Relaxed structures from a DFT study of the etch step (*N)SiF3 + HF(g) + NH3(g) → *NH + NH3(g) + SiF4(g) (HF breaking the last Si-N back bond, with NH3 as the proton's relay; once the site has reacted with 2 HF) on β-Si3N4(0001) with 6.0 OH and 6.0 NH per nm²

They can include metastable forms, forms that only their symmetry keeps from distorting, and reference structures, such as a clean host or a free molecule. Many lattices were held, and may come from another functional. Learned potentials proposed many of the starting structures, and made any amorphous part.

A slab (4 F, 41 H, 61 N, 8 O and 45 Si atoms), relaxed in r2SCAN+rVV10 with the first 60 atoms held:
159
Lattice="13.1581 0 0 -6.5791 11.3953 0 0 0 27.5" pbc="T T F"
H 10.907 0.976 6
H 6.859 1.361 6
H 1.971 1.461 6
H 4.328 4.775 6
H 0.28 5.159 6
H 8.55 5.26 6
H -2.251 8.573 6
H 6.859 8.958 6
H 1.971 9.058 6
H 4.546 1.866 6.36
H -0.657 2.727 6.36
H 9.269 3.005 6.359
H -2.033 5.664 6.36
H 5.922 6.525 6.36
H 2.689 6.803 6.359
H 4.546 9.463 6.36
H -0.657 10.323 6.36
H -3.89 10.602 6.359
N 8.772 0 7.197
Si 10.487 0.212 7.197
Si 7.731 1.379 7.197
Si 1.52 2.207 7.197
N -0.203 2.392 7.197
N 4.609 2.426 7.197
N 8.752 2.779 7.197
N 2.193 3.798 7.197
Si 3.908 4.011 7.197
Si 1.152 5.177 7.197
Si 8.099 6.006 7.197
N -1.97 6.225 7.197
N 6.376 6.191 7.197
N 2.173 6.577 7.197
N -4.386 7.597 7.197
Si -2.672 7.809 7.197
Si 7.731 8.975 7.197
Si 1.52 9.804 7.197
N -0.203 9.989 7.197
N 4.609 10.023 7.197
N -4.406 10.375 7.197
N 4.386 0 8.649
N 10.985 1.02 8.649
N 1.97 1.372 8.649
N 6.783 1.406 8.649
Si 5.059 1.591 8.649
Si -1.152 2.42 8.649
Si 9.251 3.586 8.649
N -2.193 3.799 8.649
N 4.406 4.818 8.649
N 0.203 5.205 8.649
N 8.549 5.171 8.649
Si -1.52 5.389 8.649
Si 5.427 6.218 8.649
Si 2.672 7.384 8.649
N 4.386 7.597 8.649
N -2.173 8.617 8.649
N 1.97 8.969 8.649
N 6.782 9.003 8.649
Si 5.059 9.188 8.649
Si -1.152 10.017 8.649
Si -3.908 11.183 8.649
N 8.767 0.002 10.105
Si 10.484 0.2 10.09
Si 7.734 1.391 10.101
Si 1.505 2.212 10.096
N -0.221 2.405 10.093
N 4.633 2.423 10.098
N 8.764 2.791 10.102
Si 3.913 3.998 10.106
Si 1.159 5.19 10.114
Si 8.086 6.002 10.097
N -1.951 6.203 10.108
N 6.358 6.184 10.096
N 2.184 6.59 10.093
N -4.381 7.587 10.121
Si -2.659 7.792 10.102
Si 7.749 8.982 10.094
Si 1.501 9.811 10.089
N -0.221 9.988 10.099
N 4.62 10.015 10.096
N -4.376 10.369 10.096
N 2.193 3.803 10.167
N 10.979 1.002 11.54
N 2.015 1.339 11.453
Si 5.406 6.222 11.545
Si 2.678 7.421 11.535
N 1.951 8.979 11.531
N 6.813 9.018 11.546
N 6.798 1.422 11.554
Si 5.073 1.591 11.566
Si -1.156 2.402 11.557
Si 9.245 3.598 11.565
N 4.377 4.823 11.564
N 0.237 5.221 11.588
N 8.521 5.17 11.551
Si -1.495 5.376 11.575
N 4.395 7.618 11.64
N -2.16 8.588 11.554
Si 5.099 9.198 11.553
Si -1.155 9.994 11.57
Si -3.887 11.181 11.561
N -2.191 3.793 11.67
N -2.168 11.386 11.672
H 2.154 1.942 12.259
N -0.176 2.379 12.948
N 4.537 2.48 12.924
N 6.417 6.262 12.945
N 2.215 6.558 12.936
Si 10.464 0.216 12.983
Si 7.713 1.348 13.026
N 8.74 2.737 12.985
Si 8.121 6.031 13.005
N -2.035 6.238 12.967
Si -2.689 7.832 13.027
Si 7.745 8.983 13.021
Si 1.543 9.807 12.998
N -0.159 9.982 12.975
N 4.587 10.048 12.966
N -4.432 10.367 12.964
H 0.305 1.496 13.095
Si 3.937 4.061 13.064
Si 1.145 5.225 13.078
N 2.197 11.384 13.09
N -4.386 7.607 13.153
H 9.534 2.628 13.617
N 2.246 3.959 13.556
H -2.498 5.614 13.63
H 2.996 6.475 13.586
H 6.139 7.028 13.563
H 4.102 9.417 13.606
H -0.453 10.706 13.636
H 4.439 1.916 13.765
H -0.714 2.576 13.783
H -3.855 10.528 13.785
H 5.467 5.29 13.997
H 8.44 4.207 14.14
H -0.63 5.913 14.156
H 1.897 8.044 14.241
H -1.296 8.987 14.247
H 6.038 9.578 14.233
O 10.921 1.096 14.308
O 6.819 1.155 14.346
O 4.589 4.936 14.292
O 8.576 5.162 14.314
O -2.204 8.653 14.345
O 6.746 8.916 14.318
O 2.097 8.994 14.308
O 0.165 5.384 14.363
F 2.394 1.577 14.78
H 6.199 1.721 14.873
Si 1.916 3.077 14.969
H 10.449 0.836 15.106
F 0.451 2.956 15.532
F 5.126 2.195 15.847
F 2.719 3.666 16.201
H 4.868 4.892 16.286
H 5.26 3.146 16.42
N 5.332 4.311 16.986
H 6.273 4.656 17.138
H 4.812 4.352 17.854

A slab (4 F, 41 H, 61 N, 8 O and 45 Si atoms), relaxed in r2SCAN+rVV10 with the first 60 atoms held:
159
Lattice="13.1581 0 0 -6.5791 11.3953 0 0 0 27.5" pbc="T T F"
H 10.907 0.976 6
H 6.859 1.361 6
H 1.971 1.461 6
H 4.328 4.775 6
H 0.28 5.159 6
H 8.55 5.26 6
H -2.251 8.573 6
H 6.859 8.958 6
H 1.971 9.058 6
H 4.546 1.866 6.36
H -0.657 2.727 6.36
H 9.269 3.005 6.359
H -2.033 5.664 6.36
H 5.922 6.525 6.36
H 2.689 6.803 6.359
H 4.546 9.463 6.36
H -0.657 10.323 6.36
H -3.89 10.602 6.359
N 8.772 0 7.197
Si 10.487 0.212 7.197
Si 7.731 1.379 7.197
Si 1.52 2.207 7.197
N -0.203 2.392 7.197
N 4.609 2.426 7.197
N 8.752 2.779 7.197
N 2.193 3.798 7.197
Si 3.908 4.011 7.197
Si 1.152 5.177 7.197
Si 8.099 6.006 7.197
N -1.97 6.225 7.197
N 6.376 6.191 7.197
N 2.173 6.577 7.197
N -4.386 7.597 7.197
Si -2.672 7.809 7.197
Si 7.731 8.975 7.197
Si 1.52 9.804 7.197
N -0.203 9.989 7.197
N 4.609 10.023 7.197
N -4.406 10.375 7.197
N 4.386 0 8.649
N 10.985 1.02 8.649
N 1.97 1.372 8.649
N 6.783 1.406 8.649
Si 5.059 1.591 8.649
Si -1.152 2.42 8.649
Si 9.251 3.586 8.649
N -2.193 3.799 8.649
N 4.406 4.818 8.649
N 0.203 5.205 8.649
N 8.549 5.171 8.649
Si -1.52 5.389 8.649
Si 5.427 6.218 8.649
Si 2.672 7.384 8.649
N 4.386 7.597 8.649
N -2.173 8.617 8.649
N 1.97 8.969 8.649
N 6.782 9.003 8.649
Si 5.059 9.188 8.649
Si -1.152 10.017 8.649
Si -3.908 11.183 8.649
N 8.768 0.004 10.12
Si 10.488 0.204 10.097
Si 7.737 1.395 10.097
Si 1.502 2.216 10.097
N -0.224 2.401 10.096
N 4.632 2.421 10.092
N 8.765 2.792 10.098
Si 3.915 3.996 10.107
Si 1.159 5.19 10.117
Si 8.086 6.004 10.095
N -1.942 6.206 10.108
N 6.358 6.191 10.094
N 2.183 6.594 10.097
N -4.38 7.585 10.121
Si -2.657 7.789 10.102
Si 7.745 8.978 10.093
Si 1.501 9.811 10.093
N -0.221 9.989 10.1
N 4.616 10.013 10.097
N -4.38 10.364 10.093
N 2.198 3.806 10.161
N 2.013 1.344 11.45
N 6.794 1.439 11.548
Si 5.065 1.573 11.545
N 8.513 5.167 11.548
Si 5.404 6.227 11.539
N 1.942 8.984 11.545
N 6.802 9 11.542
N 10.98 1.002 11.552
Si -1.153 2.41 11.571
Si 9.257 3.605 11.554
N 4.411 4.801 11.574
N 0.253 5.211 11.593
Si -1.476 5.378 11.575
Si 2.658 7.414 11.551
N 4.381 7.612 11.648
N -2.162 8.585 11.555
Si 5.088 9.194 11.554
Si -1.164 9.992 11.565
Si -3.906 11.183 11.555
N -2.188 3.802 11.652
N -2.181 11.379 11.654
H 2.019 1.901 12.301
N 6.415 6.27 12.946
N -4.449 10.361 12.948
Si 10.463 0.224 13.001
Si 7.718 1.368 13.011
N 4.53 2.411 12.951
N -0.192 2.459 12.96
N 8.767 2.735 12.967
Si 8.125 6.028 13.002
N -2.039 6.239 12.959
N 2.192 6.545 12.953
Si -2.692 7.831 13.029
Si 7.739 8.979 13.016
Si 1.529 9.815 13.012
N -0.17 10.007 12.975
N 4.565 10.045 12.965
Si 3.948 4.022 13.06
Si 1.171 5.152 13.102
N 8.76 0.002 13.153
H 0.325 1.634 13.239
N -4.391 7.605 13.152
H 3.943 1.789 13.51
H 6.152 7.057 13.545
H 9.563 2.622 13.597
N 2.311 3.935 13.572
H -2.483 5.612 13.631
H 2.977 6.473 13.598
H 4.087 9.411 13.607
H -0.489 10.717 13.636
H -0.656 2.821 13.784
H -4.008 10.66 13.811
H 5.57 5.29 13.885
H 5.925 1.904 14.142
H 8.45 4.197 14.131
H -0.624 5.855 14.123
H 1.87 8.023 14.203
H 6.034 9.582 14.23
O 10.941 1.102 14.312
O 6.726 1.364 14.31
F 2.164 1.532 14.348
O 4.746 4.842 14.268
O 8.559 5.153 14.313
O 0.128 5.274 14.341
O 6.738 8.914 14.313
H -1.293 8.965 14.262
O 2.063 8.974 14.313
O -2.204 8.641 14.354
H 10.52 0.83 15.134
Si 2.099 3.055 15.105
F 0.667 2.682 15.719
H 4.723 4.885 15.818
F 3.51 2.571 15.854
F 2.185 4.438 16.058
H 4.304 3.772 16.94
N 4.631 4.746 16.879
H 3.874 5.337 17.216
H 5.501 4.907 17.375

A slab (4 F, 41 H, 61 N, 8 O and 45 Si atoms), relaxed in r2SCAN+rVV10 with the first 60 atoms held:
159
Lattice="13.1581 0 0 -6.5791 11.3953 0 0 0 27.5" pbc="T T F"
H 10.907 0.976 6
H 6.859 1.361 6
H 1.971 1.461 6
H 4.328 4.775 6
H 0.28 5.159 6
H 8.55 5.26 6
H -2.251 8.573 6
H 6.859 8.958 6
H 1.971 9.058 6
H 4.546 1.866 6.36
H -0.657 2.727 6.36
H 9.269 3.005 6.359
H -2.033 5.664 6.36
H 5.922 6.525 6.36
H 2.689 6.803 6.359
H 4.546 9.463 6.36
H -0.657 10.323 6.36
H -3.89 10.602 6.359
N 8.772 0 7.197
Si 10.487 0.212 7.197
Si 7.731 1.379 7.197
Si 1.52 2.207 7.197
N -0.203 2.392 7.197
N 4.609 2.426 7.197
N 8.752 2.779 7.197
N 2.193 3.798 7.197
Si 3.908 4.011 7.197
Si 1.152 5.177 7.197
Si 8.099 6.006 7.197
N -1.97 6.225 7.197
N 6.376 6.191 7.197
N 2.173 6.577 7.197
N -4.386 7.597 7.197
Si -2.672 7.809 7.197
Si 7.731 8.975 7.197
Si 1.52 9.804 7.197
N -0.203 9.989 7.197
N 4.609 10.023 7.197
N -4.406 10.375 7.197
N 4.386 0 8.649
N 10.985 1.02 8.649
N 1.97 1.372 8.649
N 6.783 1.406 8.649
Si 5.059 1.591 8.649
Si -1.152 2.42 8.649
Si 9.251 3.586 8.649
N -2.193 3.799 8.649
N 4.406 4.818 8.649
N 0.203 5.205 8.649
N 8.549 5.171 8.649
Si -1.52 5.389 8.649
Si 5.427 6.218 8.649
Si 2.672 7.384 8.649
N 4.386 7.597 8.649
N -2.173 8.617 8.649
N 1.97 8.969 8.649
N 6.782 9.003 8.649
Si 5.059 9.188 8.649
Si -1.152 10.017 8.649
Si -3.908 11.183 8.649
N 8.768 0.003 10.117
Si 10.489 0.2 10.097
Si 7.736 1.394 10.099
Si 1.501 2.213 10.097
N -0.225 2.403 10.101
N 4.635 2.423 10.096
N 8.765 2.792 10.099
Si 3.916 3.996 10.108
Si 1.158 5.185 10.112
Si 8.088 6.002 10.096
N -1.942 6.208 10.106
N 6.359 6.185 10.094
N 2.182 6.59 10.091
N -4.379 7.586 10.119
Si -2.657 7.794 10.103
Si 7.747 8.979 10.094
Si 1.499 9.815 10.091
N -0.223 9.992 10.1
N 4.615 10.009 10.095
N -4.381 10.369 10.096
N 2.197 3.803 10.162
N 10.984 0.99 11.548
N 2.014 1.348 11.453
N 8.523 5.167 11.546
Si 5.412 6.219 11.544
Si 2.67 7.425 11.524
N 1.939 8.98 11.539
N 6.805 9 11.542
N 6.797 1.431 11.552
Si 5.073 1.588 11.559
Si -1.168 2.399 11.571
Si 9.25 3.597 11.564
N 4.392 4.812 11.573
N 0.248 5.206 11.591
Si -1.488 5.377 11.57
N 4.389 7.61 11.649
N -2.16 8.592 11.554
Si 5.092 9.197 11.554
Si -1.162 10.001 11.571
Si -3.901 11.184 11.561
N -2.19 3.799 11.656
N -2.178 11.391 11.668
H 2.13 1.927 12.28
N 6.428 6.256 12.944
N 2.207 6.565 12.945
Si 10.461 0.225 13.024
Si 7.721 1.355 13.021
N -0.307 2.382 13.033
N 4.539 2.451 12.952
N 8.759 2.726 12.972
Si 8.135 6.027 13.001
N -2.038 6.24 12.957
Si -2.69 7.838 13.028
Si 7.741 8.978 13.015
Si 1.534 9.809 13.014
N -0.165 10 12.978
N 4.569 10.045 12.96
N -4.448 10.361 12.951
Si 3.931 4.045 13.07
Si 1.168 5.186 13.088
N -4.387 7.607 13.145
H 0.473 1.775 13.241
N 2.181 11.382 13.152
H 3.058 6.402 13.476
H 4.037 1.824 13.582
H 9.533 2.615 13.632
N 2.276 3.957 13.578
H -2.512 5.618 13.615
H 6.163 7.036 13.551
H 4.113 9.412 13.616
H -0.479 10.712 13.641
H -0.361 3.168 13.668
H -4.014 10.666 13.817
H 5.518 5.279 13.965
H 1.885 7.938 13.97
H -0.665 5.854 14.074
H 11.721 1.54 14.218
H 8.456 4.224 14.204
H 6.053 9.601 14.242
O 6.739 1.309 14.323
F 2.197 1.543 14.331
H 5.994 1.932 14.275
O 4.632 4.943 14.279
O 8.613 5.18 14.31
O 0.111 5.306 14.317
O 2.044 8.872 14.274
O 6.739 8.914 14.312
H -1.289 8.962 14.272
O 10.87 1.067 14.353
O -2.201 8.64 14.354
Si 2.097 3.057 15.114
H 4.016 6.112 15.418
F 0.643 2.632 15.651
H 2.997 7.468 15.709
F 3.517 2.717 15.81
F 1.995 4.439 16.111
N 3.374 6.596 16.092
H 2.627 5.866 16.229
H 3.856 6.781 16.967

A slab (4 F, 41 H, 61 N, 8 O and 45 Si atoms), relaxed in r2SCAN+rVV10 with the first 60 atoms held:
159
Lattice="13.1581 0 0 -6.5791 11.3953 0 0 0 27.5" pbc="T T F"
H 10.907 0.976 6
H 6.859 1.361 6
H 1.971 1.461 6
H 4.328 4.775 6
H 0.28 5.159 6
H 8.55 5.26 6
H -2.251 8.573 6
H 6.859 8.958 6
H 1.971 9.058 6
H 4.546 1.866 6.36
H -0.657 2.727 6.36
H 9.269 3.005 6.359
H -2.033 5.664 6.36
H 5.922 6.525 6.36
H 2.689 6.803 6.359
H 4.546 9.463 6.36
H -0.657 10.323 6.36
H -3.89 10.602 6.359
N 8.772 0 7.197
Si 10.487 0.212 7.197
Si 7.731 1.379 7.197
Si 1.52 2.207 7.197
N -0.203 2.392 7.197
N 4.609 2.426 7.197
N 8.752 2.779 7.197
N 2.193 3.798 7.197
Si 3.908 4.011 7.197
Si 1.152 5.177 7.197
Si 8.099 6.006 7.197
N -1.97 6.225 7.197
N 6.376 6.191 7.197
N 2.173 6.577 7.197
N -4.386 7.597 7.197
Si -2.672 7.809 7.197
Si 7.731 8.975 7.197
Si 1.52 9.804 7.197
N -0.203 9.989 7.197
N 4.609 10.023 7.197
N -4.406 10.375 7.197
N 4.386 0 8.649
N 10.985 1.02 8.649
N 1.97 1.372 8.649
N 6.783 1.406 8.649
Si 5.059 1.591 8.649
Si -1.152 2.42 8.649
Si 9.251 3.586 8.649
N -2.193 3.799 8.649
N 4.406 4.818 8.649
N 0.203 5.205 8.649
N 8.549 5.171 8.649
Si -1.52 5.389 8.649
Si 5.427 6.218 8.649
Si 2.672 7.384 8.649
N 4.386 7.597 8.649
N -2.173 8.617 8.649
N 1.97 8.969 8.649
N 6.782 9.003 8.649
Si 5.059 9.188 8.649
Si -1.152 10.017 8.649
Si -3.908 11.183 8.649
N 8.772 0.012 10.113
Si 10.493 0.206 10.099
Si 7.735 1.398 10.098
Si 1.502 2.211 10.096
N -0.221 2.415 10.092
N 4.627 2.418 10.088
N 8.761 2.797 10.101
Si 3.922 3.996 10.12
Si 1.162 5.19 10.112
Si 8.083 6.002 10.097
N -1.946 6.207 10.104
N 6.354 6.19 10.1
N 2.183 6.593 10.098
N 8.776 7.583 10.118
Si -2.661 7.792 10.1
Si 7.743 8.973 10.092
Si 1.51 9.819 10.091
N -0.214 9.986 10.096
N 4.618 10.014 10.097
N -4.374 10.351 10.083
N 2.201 3.804 10.193
N 1.995 1.309 11.431
N 11 1.006 11.549
N 6.784 1.44 11.546
Si 5.057 1.555 11.534
N 8.517 5.175 11.549
Si 2.661 7.427 11.547
N 1.962 9 11.542
N 6.804 9.007 11.542
Si -3.899 11.156 11.546
Si -1.158 2.419 11.56
Si 9.24 3.606 11.565
N 4.426 4.797 11.597
N 0.234 5.197 11.581
Si -1.503 5.378 11.569
Si 5.414 6.235 11.561
N -2.151 8.578 11.552
Si 5.089 9.202 11.56
Si -1.149 9.981 11.565
N -2.177 11.36 11.647
N 10.959 3.802 11.656
N 4.382 7.617 11.653
H 2.07 1.843 12.287
N 4.438 2.388 12.894
N -0.166 2.519 12.94
N 2.149 6.562 12.919
N -4.435 10.349 12.948
Si 10.468 0.24 13.015
Si 7.712 1.37 13.011
N 8.739 2.748 12.975
Si 8.13 6.036 13.006
N -2.034 6.237 12.965
N 6.427 6.271 12.955
Si -2.686 7.833 13.028
Si 7.739 8.973 13.017
Si 1.548 9.831 13.01
N -0.154 9.993 12.974
N 4.584 10.066 12.968
N 8.767 0.023 13.108
Si 4.075 4.018 13.104
Si 1.106 5.23 13.08
N -4.38 7.61 13.142
H 0.402 1.74 13.243
H 3.998 1.764 13.565
H 9.507 2.648 13.641
H -2.52 5.616 13.616
H 6.139 7.012 13.599
H 4.122 9.443 13.633
H -0.48 10.693 13.642
H -0.545 3.02 13.734
H 2.754 6.691 13.742
H -3.904 10.56 13.788
N 2.398 4.131 13.864
H 5.671 5.172 14.043
F 2.132 1.615 14.208
H 8.438 4.24 14.225
H -0.677 5.83 14.161
H 6.042 9.573 14.249
O 6.74 1.299 14.32
O 8.618 5.193 14.314
O -2.201 8.65 14.347
O 6.746 8.907 14.316
H -1.283 8.955 14.278
O 2.117 9.086 14.347
O 10.844 1.085 14.362
H 6.041 1.965 14.378
O 4.876 4.674 14.355
O 0.106 5.274 14.353
H 2.642 4.898 14.519
H 1.903 8.156 14.495
H 11.765 1.281 14.565
Si 2.054 2.906 15.286
F 0.571 2.426 15.695
N 3.166 6.729 15.79
H 3.94 6.082 15.918
F 3.415 2.377 15.957
H 3.49 7.643 16.095
F 1.976 4.194 16.296
H 2.447 6.43 16.444

A slab (4 F, 41 H, 61 N, 8 O and 45 Si atoms), relaxed in r2SCAN+rVV10 with the first 60 atoms held:
159
Lattice="13.1581 0 0 -6.5791 11.3953 0 0 0 27.5" pbc="T T F"
H 10.907 0.976 6
H 6.859 1.361 6
H 1.971 1.461 6
H 4.328 4.775 6
H 0.28 5.159 6
H 8.55 5.26 6
H -2.251 8.573 6
H 6.859 8.958 6
H 1.971 9.058 6
H 4.546 1.866 6.36
H -0.657 2.727 6.36
H 9.269 3.005 6.359
H -2.033 5.664 6.36
H 5.922 6.525 6.36
H 2.689 6.803 6.359
H 4.546 9.463 6.36
H -0.657 10.323 6.36
H -3.89 10.602 6.359
N 8.772 0 7.197
Si 10.487 0.212 7.197
Si 7.731 1.379 7.197
Si 1.52 2.207 7.197
N -0.203 2.392 7.197
N 4.609 2.426 7.197
N 8.752 2.779 7.197
N 2.193 3.798 7.197
Si 3.908 4.011 7.197
Si 1.152 5.177 7.197
Si 8.099 6.006 7.197
N -1.97 6.225 7.197
N 6.376 6.191 7.197
N 2.173 6.577 7.197
N -4.386 7.597 7.197
Si -2.672 7.809 7.197
Si 7.731 8.975 7.197
Si 1.52 9.804 7.197
N -0.203 9.989 7.197
N 4.609 10.023 7.197
N -4.406 10.375 7.197
N 4.386 0 8.649
N 10.985 1.02 8.649
N 1.97 1.372 8.649
N 6.783 1.406 8.649
Si 5.059 1.591 8.649
Si -1.152 2.42 8.649
Si 9.251 3.586 8.649
N -2.193 3.799 8.649
N 4.406 4.818 8.649
N 0.203 5.205 8.649
N 8.549 5.171 8.649
Si -1.52 5.389 8.649
Si 5.427 6.218 8.649
Si 2.672 7.384 8.649
N 4.386 7.597 8.649
N -2.173 8.617 8.649
N 1.97 8.969 8.649
N 6.782 9.003 8.649
Si 5.059 9.188 8.649
Si -1.152 10.017 8.649
Si -3.908 11.183 8.649
N 8.76 0.018 10.101
Si 10.477 0.207 10.092
Si 7.73 1.408 10.101
Si 1.523 2.214 10.081
N -0.207 2.4 10.1
N 4.616 2.422 10.087
N 8.777 2.795 10.107
Si 3.913 4.003 10.105
Si 1.154 5.199 10.126
Si 8.081 5.989 10.106
N -1.957 6.198 10.105
N 6.35 6.166 10.106
N 2.178 6.598 10.094
N 8.77 7.574 10.114
Si -2.669 7.789 10.1
Si 7.744 8.966 10.092
Si 1.502 9.823 10.092
N -0.222 9.983 10.104
N 4.618 10.025 10.092
N -4.375 10.35 10.083
N 2.19 3.807 10.183
N 2.056 1.317 11.408
N 10.966 1.01 11.547
N 6.769 1.466 11.543
Si -1.146 2.388 11.547
Si 2.7 7.457 11.513
N -2.189 8.592 11.55
N 1.976 9.011 11.532
N 6.805 9.013 11.537
Si -3.874 11.139 11.544
Si 5.044 1.586 11.553
Si 9.258 3.593 11.582
N 4.359 4.814 11.571
N 0.222 5.218 11.608
N 8.526 5.157 11.555
Si -1.514 5.386 11.582
Si 5.404 6.211 11.569
N 4.413 7.628 11.626
Si 5.099 9.211 11.553
Si -1.15 9.969 11.584
N -2.156 3.772 11.703
N -2.162 11.371 11.68
H 2.278 1.89 12.213
H 0.442 1.165 12.595
N -0.079 1.979 12.949
N 4.406 2.457 12.911
N -2.08 6.243 12.923
N 2.24 6.609 12.884
N -4.461 10.352 12.939
Si 10.406 0.215 12.992
Si 7.695 1.366 13.003
N 8.743 2.729 12.979
Si 3.81 4.056 13.039
Si 8.121 6.01 13.023
N 6.402 6.201 12.973
Si -2.714 7.819 13.026
Si 7.723 8.966 13.018
Si 1.547 9.783 13.033
N -0.155 9.929 12.988
N 4.584 10.076 12.962
N 8.721 0.005 13.072
Si 1.077 5.427 13.099
N 8.744 7.6 13.136
H -0.841 1.603 13.532
H 3.959 1.829 13.576
N 2.052 4.008 13.591
H 6.118 6.939 13.622
H 4.121 9.446 13.622
H 9.488 2.659 13.673
H -2.26 5.667 13.738
H 2.808 6.793 13.703
H -0.503 10.581 13.692
H -3.983 10.613 13.795
F 2.143 1.476 14.211
H 5.315 5.179 14.159
O 10.816 1.13 14.293
O 6.703 1.322 14.301
H 5.984 1.97 14.269
H 8.406 4.239 14.274
O 4.409 4.851 14.341
O 8.598 5.188 14.347
O 6.736 8.904 14.32
O 2.212 9.135 14.349
H 6.059 9.597 14.292
O 0.268 5.903 14.428
O -2.251 8.624 14.362
H -1.297 8.777 14.382
Si 0.891 2.48 14.607
H 2.274 4.307 14.554
F -0.407 3.525 14.773
H -0.231 5.195 14.862
H 2.207 8.272 14.854
H 11.475 0.899 14.968
F 0.085 1.249 15.377
F 1.633 3.092 15.93
H 3.295 6.329 15.875
H 1.675 6.502 16.033
N 2.551 7.016 15.986
H 2.697 7.467 16.883

A slab (4 F, 41 H, 61 N, 8 O and 45 Si atoms), relaxed in r2SCAN+rVV10 with the first 60 atoms held:
159
Lattice="13.1581 0 0 -6.5791 11.3953 0 0 0 27.5" pbc="T T F"
H 10.907 0.976 6
H 6.859 1.361 6
H 1.971 1.461 6
H 4.328 4.775 6
H 0.28 5.159 6
H 8.55 5.26 6
H -2.251 8.573 6
H 6.859 8.958 6
H 1.971 9.058 6
H 4.546 1.866 6.36
H -0.657 2.727 6.36
H 9.269 3.005 6.359
H -2.033 5.664 6.36
H 5.922 6.525 6.36
H 2.689 6.803 6.359
H 4.546 9.463 6.36
H -0.657 10.323 6.36
H -3.89 10.602 6.359
N 8.772 0 7.197
Si 10.487 0.212 7.197
Si 7.731 1.379 7.197
Si 1.52 2.207 7.197
N -0.203 2.392 7.197
N 4.609 2.426 7.197
N 8.752 2.779 7.197
N 2.193 3.798 7.197
Si 3.908 4.011 7.197
Si 1.152 5.177 7.197
Si 8.099 6.006 7.197
N -1.97 6.225 7.197
N 6.376 6.191 7.197
N 2.173 6.577 7.197
N -4.386 7.597 7.197
Si -2.672 7.809 7.197
Si 7.731 8.975 7.197
Si 1.52 9.804 7.197
N -0.203 9.989 7.197
N 4.609 10.023 7.197
N -4.406 10.375 7.197
N 4.386 0 8.649
N 10.985 1.02 8.649
N 1.97 1.372 8.649
N 6.783 1.406 8.649
Si 5.059 1.591 8.649
Si -1.152 2.42 8.649
Si 9.251 3.586 8.649
N -2.193 3.799 8.649
N 4.406 4.818 8.649
N 0.203 5.205 8.649
N 8.549 5.171 8.649
Si -1.52 5.389 8.649
Si 5.427 6.218 8.649
Si 2.672 7.384 8.649
N 4.386 7.597 8.649
N -2.173 8.617 8.649
N 1.97 8.969 8.649
N 6.782 9.003 8.649
Si 5.059 9.188 8.649
Si -1.152 10.017 8.649
Si -3.908 11.183 8.649
N 8.755 0.013 10.082
Si 10.466 0.198 10.081
Si 7.736 1.407 10.094
Si 1.524 2.225 10.074
N -0.214 2.369 10.13
N 4.617 2.42 10.089
N 8.779 2.796 10.107
Si 3.92 4.005 10.101
Si 1.158 5.195 10.115
Si 8.084 5.994 10.104
N -1.956 6.194 10.109
N 6.356 6.183 10.101
N 2.177 6.597 10.096
N 8.77 7.582 10.111
Si -2.668 7.786 10.1
Si 7.738 8.97 10.095
Si 1.498 9.82 10.09
N -0.226 9.985 10.104
N 4.614 10.02 10.093
N -4.397 10.372 10.091
N 2.198 3.81 10.152
N 2.101 1.368 11.431
N 10.924 0.998 11.54
N 6.777 1.46 11.531
Si 5.065 1.583 11.549
Si 2.671 7.448 11.533
N -2.199 8.601 11.542
N 1.964 9.01 11.528
N 6.793 9.009 11.538
Si -3.875 11.152 11.548
Si -1.184 2.351 11.584
Si 9.257 3.594 11.587
N 4.392 4.818 11.556
N 0.23 5.18 11.585
N 8.538 5.163 11.551
Si -1.496 5.379 11.587
Si 5.412 6.225 11.564
N 4.392 7.623 11.648
Si 5.083 9.208 11.56
Si -1.157 9.97 11.579
N -2.153 3.765 11.723
N -2.164 11.377 11.678
H 2.547 2.003 12.093
H 0.853 1.66 12.433
N -0.057 1.818 12.946
N 4.469 2.449 12.923
N -2.044 6.263 12.921
N 2.144 6.646 12.915
N -4.477 10.364 12.931
Si 10.355 0.215 12.985
H -0.334 0.832 13.032
Si 7.687 1.365 12.998
N 8.729 2.731 12.978
Si 3.886 4.068 13.032
Si 8.133 6.016 13.019
N 6.419 6.216 12.957
Si -2.706 7.825 13.022
Si 7.722 8.963 13.013
Si 1.525 9.77 13.03
N -0.18 9.92 12.996
N 4.583 10.095 12.966
N 2.101 11.384 13.036
Si 1.134 5.31 13.065
N 8.754 7.606 13.132
N 2.183 3.962 13.371
H 4.019 1.829 13.594
H 6.119 6.928 13.627
H 4.142 9.465 13.642
H 9.476 2.65 13.671
H 2.767 6.769 13.705
H -0.5 10.614 13.673
H -2.119 5.721 13.775
H -3.996 10.611 13.79
H 5.387 5.152 14.206
O 10.689 1.142 14.274
O 6.701 1.313 14.3
H 5.991 1.972 14.263
H 8.416 4.246 14.274
O 8.596 5.196 14.348
H -1.311 8.864 14.327
O 6.748 8.907 14.326
O 2.206 9.132 14.343
H 6.073 9.602 14.319
F 1.861 1.353 14.396
H 2.181 3.819 14.386
O 4.474 4.84 14.351
O 0.238 5.525 14.406
O -2.252 8.638 14.357
Si 0.458 2.132 14.755
F -0.814 3.193 14.843
H -0.23 4.757 14.773
H 2.102 8.291 14.888
H 11.319 0.898 14.962
F -0.221 0.904 15.552
F 1.242 3.039 15.854
H 1.361 6.487 15.893
H 2.988 6.387 15.98
N 2.207 7.039 16.013
H 2.199 7.441 16.945
